Relaxed structures: amorphous SiO2/HfO2 with an oxide layer of 75% Ge and 25% Ho

Each slab has the added oxide between SiO2 below and HfO2 above. Learned potentials melted, quenched and relaxed it. DFT then relaxed only its middle, for up to 12 steps.

A slab (Ge6Hf24Ho2O111Si24), relaxed in r2SCAN:
167
Lattice="10.5 0 0 0 10.5 0 0 0 29" pbc="T T F"
O 4.544 0.043 5.249
O 7.251 0.693 5.165
O 0.292 7.362 5.196
O 1.915 9.595 5.321
O 9.718 9.804 5.281
O 3.735 7.748 5.391
O 5.562 2.706 5.639
O 0.119 4.393 5.614
Si 5.759 1.071 5.802
Si 0.486 8.895 5.766
Si 3.477 9.357 5.771
Si 8.717 0.44 5.897
O 9.642 1.796 5.896
O 4.323 5.068 5.896
Si 0.344 5.976 6.093
Si 3.5 6.407 6.353
Si 5.507 4.121 6.511
Si 10.071 3.192 6.608
O 6.832 5.11 6.643
O 1.92 6.02 6.57
O 9.479 6.137 7.022
O 5.866 0.78 7.399
O 8.721 3.647 7.373
O 0.529 8.757 7.4
O 3.595 9.379 7.4
O 8.28 10.356 7.369
Si 8.234 5.179 7.51
O 0.654 3.058 7.824
O 4.152 6.838 7.779
O 6.113 8.684 7.785
O 5.189 3.599 8.019
Si 6.819 10.139 8.052
Si 4.563 8.34 8.204
O 0.574 0.648 8.396
Si 0.458 9.596 8.772
Si 0.58 2.07 9.09
O 7.854 5.391 9.067
Si 5.124 3.686 9.596
O 6.876 0.042 9.666
O 4.445 8.743 9.736
O 9.625 9.169 9.659
O 9.657 2.195 9.816
O 1.661 9.253 9.814
O 6.108 2.531 10.09
O 3.558 3.789 10.123
O 1.715 2.094 10.245
O 5.479 5.072 10.394
O 9.539 6.634 10.498
Si 8.386 5.502 10.599
O 3.365 6.59 10.611
Si 6.623 1.192 10.803
Si 3.934 5.135 11.018
Si 9.483 8.184 10.964
Si 4.088 7.961 11.089
Si 9.263 2.578 11.329
O 8.893 4.134 11.268
Si 1.573 9.235 11.446
O 7.984 1.607 11.65
O 7.348 6.022 11.701
Si 1.558 1.749 11.822
O 8.11 8.463 11.822
O 5.412 0.842 11.86
O 5.469 7.841 11.888
O 0.297 8.362 11.888
O 1.317 0.196 12.05
O 3.007 8.753 11.98
O 0.13 2.447 12.27
Si 6.95 7.427 12.342
O 3.634 4.97 12.558
O 2.952 2.091 12.698
Si 4.492 1.308 13.118
O 5.16 2.701 13.803
O 6.845 7.208 13.948
O 4.226 0.183 14.157
Ho 3.187 3.923 14.27
O 3.976 7.461 14.337
O 1.137 8.45 14.656
O 7.76 3.968 14.938
Ge 5.484 6.765 14.948
O 5.124 5.003 15.03
Ge 2.336 7.266 15.023
Ge 6.112 3.498 15.113
O 1.997 5.55 15.22
O 10.36 3.816 15.732
O 6.521 10.308 15.872
O 9.547 10.011 16.017
Ho 4.438 9.771 16.104
Ge 8.806 4.38 16.348
O 2.515 0.376 16.397
O 2.615 3.253 16.374
Hf 0.976 9.605 16.399
O 5.617 2.673 16.514
O 5.774 7.522 16.452
O 9.246 6.05 16.614
O 2.712 8.069 16.567
Ge 1.239 4.323 16.723
Ge 7.968 10.004 16.692
O 7.992 3.643 17.745
O 7.92 8.634 17.866
O 1.22 5.664 17.953
O 0.681 8.333 18.029
O 0.798 0.419 18.134
O 7.799 0.695 18.078
O 4.459 0.955 18.147
Hf 2.333 1.761 18.066
O 0.768 3.157 18.108
Hf 6.251 2.002 18.282
O 4.289 6.087 18.279
Hf 9.458 7.147 18.313
O 4.322 8.719 18.278
Hf 2.637 7.35 18.545
Hf 5.991 7.35 18.549
O 7.667 6.211 18.598
O 2.867 3.426 19.426
O 6.036 3.572 19.51
Hf 7.933 4.561 19.73
Hf 0.817 4.421 19.751
Hf 4.3 4.76 19.803
Hf 0.664 9.846 19.799
Hf 7.933 9.969 19.801
Hf 4.333 10.085 19.758
O 9.471 8.639 19.887
O 2.481 8.757 19.949
O 6.176 8.838 19.912
O 9.821 5.996 19.951
O 2.565 0.801 20.064
O 9.558 3.55 20.107
O 6.111 0.873 20.156
O 2.532 5.98 20.212
O 9.568 0.641 20.297
O 5.909 6.09 20.277
O 0.82 4.894 21.864
O 4.319 4.892 21.863
O 7.817 4.894 21.866
O 0.821 10.144 21.862
O 4.318 10.141 21.863
O 7.817 10.144 21.86
O 0.82 2.171 22.057
O 4.319 2.167 22.058
O 7.818 2.17 22.057
O 0.818 7.419 22.056
O 4.319 7.416 22.057
O 7.818 7.418 22.057
Hf 2.568 1.053 22.349
Hf 6.068 1.053 22.348
Hf 9.569 1.056 22.344
Hf 2.567 6.303 22.346
Hf 6.067 6.303 22.348
Hf 9.568 6.304 22.349
Hf 0.82 3.639 23.448
Hf 4.319 3.638 23.446
Hf 7.819 3.639 23.448
Hf 0.82 8.889 23.444
Hf 4.319 8.887 23.447
Hf 7.819 8.889 23.444
O 2.569 4.93 23.819
O 6.066 4.93 23.82
O 9.568 4.932 23.821
O 2.568 10.18 23.82
O 6.069 10.18 23.819
O 9.568 10.182 23.814
O 2.569 2.489 23.875
O 6.069 2.489 23.874
O 9.569 2.491 23.872
O 2.568 7.739 23.871
O 6.069 7.739 23.873
O 9.569 7.742 23.872

A slab (Ge6Hf24Ho2O111Si24), relaxed in r2SCAN:
167
Lattice="10.5 0 0 0 10.5 0 0 0 29" pbc="T T F"
O 6.674 5.241 5.155
O 9.338 4.465 5.296
O 5.724 2.921 5.399
O 8.583 6.984 5.385
O 5.652 0.36 5.529
O 3.814 4.537 5.61
O 0.122 8.522 5.627
O 7.84 9.416 5.623
O 0.932 2.723 5.672
Si 8.158 5.497 5.785
O 5.369 8.294 5.775
O 1.144 0.239 5.87
Si 5.435 4.437 5.854
O 3.397 1.702 5.963
O 3.029 6.829 5.992
Si 9.041 8.372 6.041
Si 5.002 1.686 6.145
Si 0.051 3.935 6.25
Si 6.322 9.556 6.189
Si 1.845 1.586 6.372
O 1.177 5.092 6.472
O 2.973 9.179 6.516
Si 1.333 9.261 6.474
Si 2.759 5.348 6.573
Si 4.019 7.942 6.607
O 5.596 4.886 7.416
O 8.157 5.403 7.412
O 9.838 3.473 7.644
O 5.412 1.902 7.691
O 8.956 8.503 7.663
O 6.14 9.698 7.807
O 1.737 1.59 7.992
O 4.577 7.365 8.044
O 0.969 8.95 8.03
O 3.217 5.222 8.156
Si 8.679 4.283 8.463
Si 4.744 5.787 8.469
O 9.903 0.354 8.725
Si 9.995 9.21 8.675
O 7.448 3.324 8.921
Si 6.138 2.359 9.067
Si 0.85 1.023 9.241
Si 6.006 9.895 9.403
O 4.388 9.68 9.681
O 6.451 0.946 9.788
O 9.247 4.962 9.808
O 5.12 3.22 10.023
O 5.24 5.882 9.978
O 1.706 10.349 10.016
O 9.955 8.5 10.082
O 0.595 2.187 10.35
O 6.909 8.935 10.272
O 3.516 1.407 10.623
Si 3.235 10.358 10.56
Si 4.063 2.796 11.18
O 2.661 3.609 11.38
Si 9.508 5.162 11.379
Si 5.108 6.158 11.544
Si 1.174 3.006 11.623
Si 10.468 8.15 11.576
O 1.545 7.864 11.693
O 9.726 6.696 11.754
O 0.228 4.268 11.89
O 3.979 7.175 12.001
O 6.533 6.742 12.119
O 3.304 9.751 12.088
O 4.946 4.695 12.226
Ho 7.672 8.84 12.234
O 8.229 4.768 12.33
Si 2.869 8.233 12.522
O 4.674 2.322 12.64
O 9.801 9.18 12.563
O 1.137 2.106 13.015
Si 7.445 5.887 13.186
O 6.278 9.929 13.191
Ge 5.493 3.656 13.587
O 8.162 7.078 13.979
Ho 5.079 0.635 14.13
O 6.779 2.536 14.079
O 2.642 8.239 14.102
O 9.151 0.944 14.32
O 6.531 5.105 14.27
Ge 0.17 1.742 14.407
O 4.529 3.734 15.045
O 9.852 3.14 15.339
O 4.519 6.795 15.438
O 1.178 0.918 15.609
Hf 7.926 1.931 15.582
O 10.126 5.967 15.554
Ge 3.465 8.155 15.671
O 4.353 9.67 15.675
O 6.423 0.727 15.913
Hf 8.422 6.99 15.971
Hf 5.292 5.212 16.119
O 7.255 8.553 16.123
O 1.723 3.983 16.34
Ge 0.086 4.49 16.283
O 2.087 7.498 16.599
O 7.256 5.601 16.854
Hf 6.015 9.634 17.064
Ge 0.512 0.693 17.232
O 9.233 0.724 17.249
O 7.827 2.914 17.431
O 9.601 8.054 17.412
O 4.226 4.522 17.637
Ge 0.916 8.072 17.697
O 4.574 8.313 17.729
O 3.876 1.563 17.822
Hf 2.58 3.094 17.927
O 9.827 4.764 17.932
O 1.155 9.766 18.005
O 0.907 2.01 18.273
O 6.586 0.634 18.631
Hf 7.613 4.561 18.772
Hf 8.367 1.477 18.949
O 7.014 8.52 18.89
O 1.939 4.598 19.135
O 0.68 7.214 19.209
O 6.151 5.983 19.252
O 6.154 3.33 19.448
Hf 8.887 8.302 19.369
Hf 4.884 1.371 19.483
Hf 4.567 4.821 19.607
Hf 0.242 5.274 19.646
Hf 5.101 8.05 19.575
O 8.832 3.235 19.943
O 3.636 2.973 20.017
O 8.79 6.335 19.977
O 4.271 9.986 19.978
O 8.926 10.204 19.962
O 3.739 6.626 20.071
O 4.961 1.316 21.686
O 10.212 1.324 21.691
O 4.955 4.819 21.681
O 10.206 4.833 21.688
O 4.962 8.314 21.689
O 10.214 8.338 21.698
O 2.431 1.322 21.883
O 7.681 1.323 21.887
O 2.425 4.822 21.874
O 7.678 4.828 21.881
O 2.432 8.325 21.886
O 7.684 8.327 21.893
Hf 3.542 3.073 22.163
Hf 8.791 3.077 22.168
Hf 3.546 6.571 22.164
Hf 8.796 6.577 22.177
Hf 3.547 10.073 22.169
Hf 8.8 10.077 22.181
Hf 0.958 1.326 23.276
Hf 6.207 1.32 23.274
Hf 0.958 4.826 23.271
Hf 6.203 4.821 23.269
Hf 0.963 8.327 23.281
Hf 6.209 8.32 23.277
O 4.906 3.072 23.64
O 10.157 3.084 23.642
O 4.91 6.565 23.643
O 4.912 10.069 23.647
O 2.101 3.076 23.693
O 7.348 3.074 23.692
O 2.107 6.572 23.692
O 7.353 6.57 23.702
O 10.165 6.581 23.651
O 2.107 10.077 23.698
O 7.353 10.074 23.704
O 10.163 10.085 23.662

A slab (Ge6Hf24Ho2O111Si24), relaxed in r2SCAN:
167
Lattice="10.5 0 0 0 10.5 0 0 0 29" pbc="T T F"
O 9.456 5.36 5.173
O 6.75 5.894 5.194
O 4.896 7.964 5.168
O 4.37 0.25 5.469
O 0.571 7.324 5.469
O 1.628 4.806 5.555
O 4.18 5.397 5.627
O 2.514 9.02 5.57
Si 5.356 6.507 5.787
O 6.089 2.103 5.935
O 3.513 2.834 5.914
Si 0.357 5.767 5.908
Si 4.083 9.208 5.893
O 0.042 10.028 5.923
Si 8.049 5.33 5.999
Si 1.043 8.726 6.129
Si 3.06 4.377 6.227
Si 4.574 1.642 6.287
O 7.927 3.803 6.508
O 8.487 1.21 6.705
Si 7.349 2.369 6.916
Si 9.803 0.37 7.127
O 8.207 6.273 7.32
O 5.62 6.753 7.37
O 0.142 5.611 7.529
O 4.476 9.098 7.474
O 1.114 8.47 7.721
O 0.369 1.413 7.831
O 4.504 1.344 7.891
O 2.906 4.525 7.851
Si 4.758 7.742 8.307
O 9.441 9.755 8.255
Si 9.351 6.058 8.434
O 6.78 2.412 8.452
O 3.315 7.041 8.474
Si 5.202 2.575 8.913
Si 0.017 8.71 8.879
Si 3.581 5.348 8.997
O 4.892 4.25 9.066
O 9.705 7.398 9.264
Si 0.348 1.781 9.417
O 8.946 5.086 9.65
O 0.246 3.362 9.67
O 5.58 7.846 9.716
O 0.951 9.24 10.068
O 9.556 1.093 10.177
O 1.702 1.33 10.188
O 4.844 2.048 10.387
O 2.765 5.307 10.38
Si 9.826 4.219 10.696
O 3.618 8.764 10.946
Si 2.033 8.862 11.196
Si 5.082 8.138 11.252
Si 1.889 5.809 11.649
O 0.434 5.061 11.682
O 1.603 7.382 11.657
Si 9.358 0.89 11.772
Si 1.742 1.246 11.815
O 8.961 3.494 11.8
Si 4.509 2.437 11.922
O 6.004 9.302 11.94
O 4.997 6.699 12.077
O 7.781 0.913 12.189
O 4.905 3.98 12.242
O 1.958 10.16 12.191
O 2.926 2.227 12.289
O 0.248 1.7 12.395
O 9.78 9.925 12.365
Si 6.434 0.174 12.753
O 5.302 1.326 12.771
O 2.811 5.449 12.946
Si 4.458 5.387 12.938
Ho 9.656 4.146 13.798
O 0.54 8.236 13.903
Ge 0.195 9.936 13.872
O 6.579 10.283 14.328
O 7.739 4.663 14.441
O 4.838 5.2 14.542
O 1.514 0.327 14.591
O 5.081 7.748 14.668
O 0.109 5.692 15.016
O 9.504 0.001 15.065
O 0.455 3.102 15.153
Ge 0.626 7.306 15.336
Ge 6.376 4.665 15.445
Ge 5.963 9.036 15.363
O 2.263 6.917 15.829
Hf 0.999 1.468 16.117
O 6.161 3.15 16.257
Hf 4.19 6.784 16.326
Ho 1.616 4.58 16.39
O 7.336 8.666 16.399
O 6.201 6.02 16.588
O 10.203 8.14 16.582
O 2.668 2.376 16.663
O 4.669 9.174 16.655
Hf 9.105 10.091 16.921
O 9.595 1.715 17.094
O 3.54 5.091 17.382
O 0.666 10.444 17.612
O 7.527 0.543 17.824
Hf 6.385 2.26 18.026
O 0.789 5.794 18.017
O 4.693 0.996 18.106
O 8.379 6.158 18.132
Hf 6.816 7.424 18.074
O 4.738 7.179 18.236
O 0.939 3.144 18.291
Ge 4.559 9.739 18.363
Hf 10.1 7.345 18.499
Hf 3.276 2.496 18.597
O 8.069 3.289 18.568
O 8.511 8.742 18.624
Ge 9.76 2.465 18.733
O 5.116 3.538 18.906
O 3.011 9.343 18.943
O 6.035 9.162 19.193
Hf 4.317 5.468 19.428
Hf 1.322 10.227 19.519
Hf 8.202 4.966 19.749
O 0.4 8.569 19.724
O 9.686 0.981 19.829
Hf 1.125 4.832 19.776
Hf 7.673 10.337 19.751
O 2.887 3.961 19.883
O 6.408 6.117 19.911
O 2.562 1.308 20.013
O 6.544 1.37 20.097
O 9.868 3.708 20.102
O 2.682 6.38 20.14
O 9.796 6.211 20.204
O 1.05 5.207 21.784
O 4.556 5.208 21.786
O 8.05 5.205 21.787
O 1.049 10.457 21.784
O 4.559 10.457 21.785
O 8.05 10.455 21.788
O 1.049 2.481 21.976
O 4.552 2.482 21.978
O 8.049 2.48 21.984
O 1.051 7.732 21.976
O 4.554 7.732 21.979
O 8.052 7.731 21.982
Hf 2.801 1.368 22.267
Hf 6.3 1.365 22.273
Hf 9.799 1.365 22.27
Hf 2.802 6.618 22.267
Hf 6.302 6.615 22.271
Hf 9.8 6.616 22.269
Hf 1.05 3.952 23.366
Hf 4.551 3.951 23.368
Hf 8.05 3.951 23.371
Hf 1.053 9.202 23.366
Hf 4.555 9.202 23.368
Hf 8.053 9.201 23.37
O 2.8 5.244 23.737
O 6.3 5.242 23.745
O 9.799 5.244 23.742
O 2.802 10.494 23.736
O 6.301 10.492 23.746
O 9.801 10.494 23.743
O 2.799 2.804 23.791
O 6.298 2.801 23.798
O 9.801 2.803 23.795
O 2.802 8.054 23.793
O 6.303 8.051 23.797
O 9.804 8.053 23.794

A slab (Ge6Hf24Ho2O111Si24), relaxed in r2SCAN:
167
Lattice="10.5 0 0 0 10.5 0 0 0 29" pbc="T T F"
O 3.771 7.743 5.259
O 9.585 5.311 5.362
O 9.933 0.17 5.537
O 9.465 2.635 5.485
O 1.26 6.575 5.536
O 5.697 9.625 5.539
O 1.648 9.165 5.636
O 7.476 1.032 5.899
O 9.752 8.157 5.915
O 6.062 6.858 6.03
Si 2.315 7.725 5.955
Si 5.131 8.196 6.046
Si 10.224 6.617 6.1
O 4.958 1.707 6.236
Si 9.016 1.282 6.253
Si 9.757 3.975 6.29
Si 0.182 9.459 6.253
Si 6.038 0.501 6.362
O 5.662 4.224 6.604
O 0.708 3.971 7.007
Si 4.71 3.021 7.174
O 3.136 3.356 7.202
Si 5.891 5.716 7.204
O 8.655 4.036 7.479
O 2.402 7.455 7.565
O 4.741 8.423 7.616
O 9.818 6.382 7.672
O 0.458 9.829 7.828
O 6.136 0.165 7.922
O 9.345 1.273 7.874
Si 1.774 3.389 8.072
O 4.539 5.926 8.095
O 7.151 5.95 8.193
Si 8.667 5.42 8.313
Si 3.788 7.325 8.372
O 1.317 1.88 8.503
Si 0.189 0.711 8.662
O 5.104 2.772 8.718
O 2.094 4.292 9.389
Si 6.148 10.373 9.514
O 9.178 5.136 9.82
O 7.408 9.399 9.807
O 3.395 7.741 9.854
O 10.448 0.151 10.134
O 4.734 9.848 10.174
O 6.332 1.258 10.344
Si 5.237 2.449 10.289
O 9.152 7.531 10.72
O 6.413 7.285 10.779
O 3.793 2.059 10.927
Si 2.284 5.001 10.853
O 1.026 6.06 10.901
Si 9.88 6.074 10.944
Si 7.71 8.274 10.938
Si 3.627 8.938 10.92
O 3.796 5.611 11.122
O 5.803 3.675 11.175
O 2.217 9.642 11.308
Si 0.839 0.035 11.474
O 1.272 1.555 11.709
Ge 5.097 6.635 11.747
O 2.208 3.875 12.024
Si 2.653 2.306 12.07
O 4.242 8.133 12.24
O 9.492 5.481 12.383
O 7.808 9.022 12.385
O 10.341 9.992 12.618
Si 5.979 4.033 12.743
O 6.187 5.672 12.776
O 7.208 3.146 13.3
O 3.094 1.592 13.442
Si 8.907 9.724 13.378
O 4.691 3.841 13.707
Si 10.027 5.526 13.909
O 8.259 0.614 13.95
O 0.671 6.657 14.117
O 0.262 4.065 14.23
Ge 7.441 2.01 14.613
O 9.261 8.693 14.555
O 4.666 6.573 14.74
O 8.773 5.739 14.874
O 2.09 9.476 15.139
Hf 3.109 0.763 15.214
O 4.606 10.056 15.187
Hf 4.243 4.703 15.409
Hf 0.538 8.124 15.436
O 0.263 1.351 15.541
Ge 10.307 3.093 15.559
Ho 7.007 6.475 15.65
Hf 3.94 8.226 15.554
O 3.048 2.99 15.737
O 8.557 2.963 15.69
O 6.186 1.864 15.771
O 6.005 4.672 16.231
O 2.43 7.245 16.373
O 5.451 7.768 16.895
O 10.053 9.471 16.878
Ge 10.063 0.683 17.041
O 10.451 6.974 17.012
O 0.61 3.483 17.066
O 3.12 1.041 17.327
Ge 2.925 2.929 17.504
Ho 6.839 3.032 17.526
O 3.294 4.88 17.52
O 8.46 1.193 17.655
O 7.806 6.723 17.726
Hf 1.719 6.441 18.146
O 4.622 2.799 18.259
Hf 9.317 8.085 18.293
O 0.647 1.032 18.367
O 7.449 9.248 18.423
Ge 5.955 8.302 18.498
O 8.617 4.035 18.608
O 4.703 9.487 18.744
O 1.243 8.337 18.816
Hf 0.113 3.352 19.041
Hf 4.276 0.825 19.057
O 0.546 5.208 19.115
O 2.333 3.18 19.201
O 5.998 4.633 19.291
Hf 7.756 5.625 19.438
Hf 8.029 0.467 19.513
Hf 4.053 4.611 19.581
O 6.197 1.36 19.735
O 2.984 6.317 19.732
O 9.562 9.692 19.691
O 6.148 7.169 19.819
Hf 1.026 10.007 19.765
O 9.278 6.954 19.919
O 9.42 1.896 20.006
O 2.632 0.648 20.089
O 0.807 3.319 21.518
O 4.312 3.318 21.512
O 7.811 3.319 21.515
O 0.812 8.57 21.528
O 4.314 8.57 21.528
O 7.815 8.573 21.529
O 0.811 0.792 21.715
O 4.311 0.791 21.715
O 7.811 0.791 21.722
O 0.813 6.044 21.716
O 4.313 6.044 21.711
O 7.812 6.046 21.717
Hf 2.561 1.908 21.998
Hf 6.061 1.907 22
Hf 9.56 1.909 22.004
Hf 2.563 7.161 22.009
Hf 6.062 7.162 22.008
Hf 9.563 7.162 22.01
Hf 0.811 4.572 23.102
Hf 4.311 4.571 23.097
Hf 7.81 4.571 23.1
Hf 0.811 9.826 23.111
Hf 4.311 9.825 23.112
Hf 7.811 9.823 23.115
O 2.561 0.475 23.533
O 6.058 0.472 23.536
O 9.562 0.474 23.537
O 2.562 3.279 23.467
O 6.06 3.277 23.469
O 9.558 3.279 23.475
O 2.563 5.72 23.53
O 6.059 5.718 23.529
O 9.561 5.719 23.53
O 2.561 8.532 23.482
O 6.063 8.529 23.484
O 9.564 8.531 23.485

A slab (Ge6Hf24Ho2O111Si24), relaxed in r2SCAN:
167
Lattice="10.5 0 0 0 10.5 0 0 0 29" pbc="T T F"
O 0.125 0.099 5.138
O 0.422 7.996 5.195
O 2.744 9.601 5.345
O 8.546 9.056 5.441
O 8.246 1.367 5.562
Si 1.164 9.407 5.604
O 7.656 3.997 5.747
O 8.871 6.288 5.705
Si 9.131 0.048 5.844
Si 9.46 7.758 5.925
O 4.395 0.877 6.295
O 6.388 6.367 6.282
O 4.925 8.612 6.359
Si 7.702 5.45 6.481
Si 3.871 9.848 6.529
Si 7.792 2.586 6.552
O 3.899 6.18 7.002
Si 5.206 7.167 7.042
O 3.931 3.467 7.106
O 6.352 2.299 7.205
O 1.158 9.436 7.215
Si 4.771 2.083 7.338
O 9.299 10.493 7.474
O 9.624 7.905 7.561
O 8.867 2.793 7.763
Si 3.706 4.853 7.938
Si 10.282 9.322 8.021
O 7.91 5.144 8.086
O 3.472 9.816 8.117
O 2.251 5.004 8.636
O 5.641 7.363 8.607
O 4.45 1.598 8.851
Si 8.786 3.986 8.874
O 4.849 4.641 9.067
O 10.241 4.605 9.196
Si 4.246 0.066 9.303
O 5.72 9.963 9.411
O 10.335 9.503 9.623
Si 1.15 5.066 9.838
Si 6.211 7.316 10.094
O 8.251 3.383 10.249
O 7.405 8.438 10.371
O 7.444 0.885 10.549
O 1.06 6.563 10.483
O 6.608 5.825 10.643
Si 6.742 9.927 10.65
Ge 5.346 4.601 10.72
O 3.55 10.424 10.728
O 4.927 7.752 11.022
O 1.167 0.726 11.092
O 1.524 4.149 11.11
Si 0.17 9.959 11.136
Si 7.425 2.373 11.167
O 6.002 3.105 11.393
O 3.239 2.363 11.602
Si 2.664 0.878 11.689
O 4.009 4.876 11.775
O 0.769 8.692 11.928
O 9.422 0.002 12.044
Si 0.902 7.083 12.017
Si 2.764 3.833 12.129
O 6.042 9.812 12.134
Si 5.342 8.368 12.464
O 8.045 2.229 12.686
O 10.091 6.402 12.698
O 2.149 6.732 12.998
O 6.508 7.363 12.995
O 2.739 0.349 13.182
Si 9.145 1.058 13.241
O 4.13 8.384 13.488
O 10.475 1.885 13.675
O 2.432 3.875 13.667
O 8.039 5.16 13.847
Si 9.543 5.826 14.105
Ge 6.653 6.183 14.224
Si 2.987 7.44 14.201
O 8.281 0.377 14.406
Ho 6.795 3.016 14.674
O 10.382 4.599 14.671
O 5.644 4.92 14.839
Ge 2.65 10.222 14.765
O 2.01 8.572 14.861
O 4.722 2.558 15.084
Ge 0.005 2.91 15.131
O 9.409 7.049 15.164
O 3.663 6.474 15.282
Ho 3.304 4.15 15.602
O 6.847 7.187 15.644
O 4.167 10.269 15.599
O 1.462 0.456 15.772
O 8.981 2.379 15.867
Ge 8.4 8.142 16.142
Ge 8.275 0.6 16.236
O 1.323 3.072 16.239
O 9.626 9.497 16.244
O 6.716 1.609 16.278
O 7.167 9.527 16.352
Hf 4.775 1.296 16.637
Hf 5.316 6.425 16.973
Hf 0.949 9.634 17.245
O 3.579 2.659 17.536
O 3.931 5.226 17.626
O 6.71 5.181 17.555
O 2.055 7.991 17.66
O 8.332 7.765 17.898
O 0.061 0.847 17.957
O 8.148 0.497 18.065
Hf 1.571 2.183 18.122
O 2.56 0.331 18.166
O 5.491 7.908 18.219
Hf 6.812 9.371 18.399
O 5.37 0.301 18.537
O 9.267 4.043 18.474
O 1.65 4.107 18.79
Hf 7.367 4.25 19.152
O 0.198 8.934 19.258
O 5.554 3.542 19.436
Hf 3.713 4.188 19.363
Hf 1.954 7.581 19.519
Hf 3.784 0.463 19.715
Hf 9.357 0.899 19.659
Hf 9.221 7.583 19.701
O 0.296 6.331 19.78
Hf 0.001 4.253 19.902
O 0.349 2.237 19.957
O 2.996 2.271 20.098
O 8.025 9.344 20.116
O 8.091 2.355 20.183
O 2.976 5.945 20.182
O 8.037 5.886 20.182
O 2.884 9.271 20.233
O 4.13 0.618 21.821
O 9.382 0.619 21.833
O 4.13 4.125 21.826
O 9.381 4.122 21.834
O 4.129 7.618 21.823
O 9.382 7.616 21.833
O 1.603 0.618 22.019
O 6.854 0.619 22.023
O 1.6 4.122 22.013
O 6.855 4.12 22.023
O 1.599 7.615 22.019
O 6.854 7.62 22.025
Hf 2.719 2.371 22.301
Hf 7.972 2.369 22.313
Hf 2.72 5.869 22.306
Hf 7.972 5.871 22.317
Hf 2.717 9.367 22.303
Hf 7.97 9.37 22.315
Hf 0.137 0.617 23.414
Hf 5.38 0.618 23.407
Hf 0.138 4.118 23.415
Hf 5.384 4.119 23.411
Hf 0.135 7.616 23.417
Hf 5.379 7.619 23.411
O 1.284 2.371 23.83
O 4.087 2.37 23.775
O 6.528 2.369 23.835
O 9.341 2.369 23.788
O 1.284 5.864 23.837
O 4.085 5.878 23.784
O 6.527 5.867 23.839
O 9.339 5.875 23.794
O 1.285 9.366 23.836
O 4.087 9.37 23.776
O 6.528 9.37 23.839
O 9.343 9.371 23.786
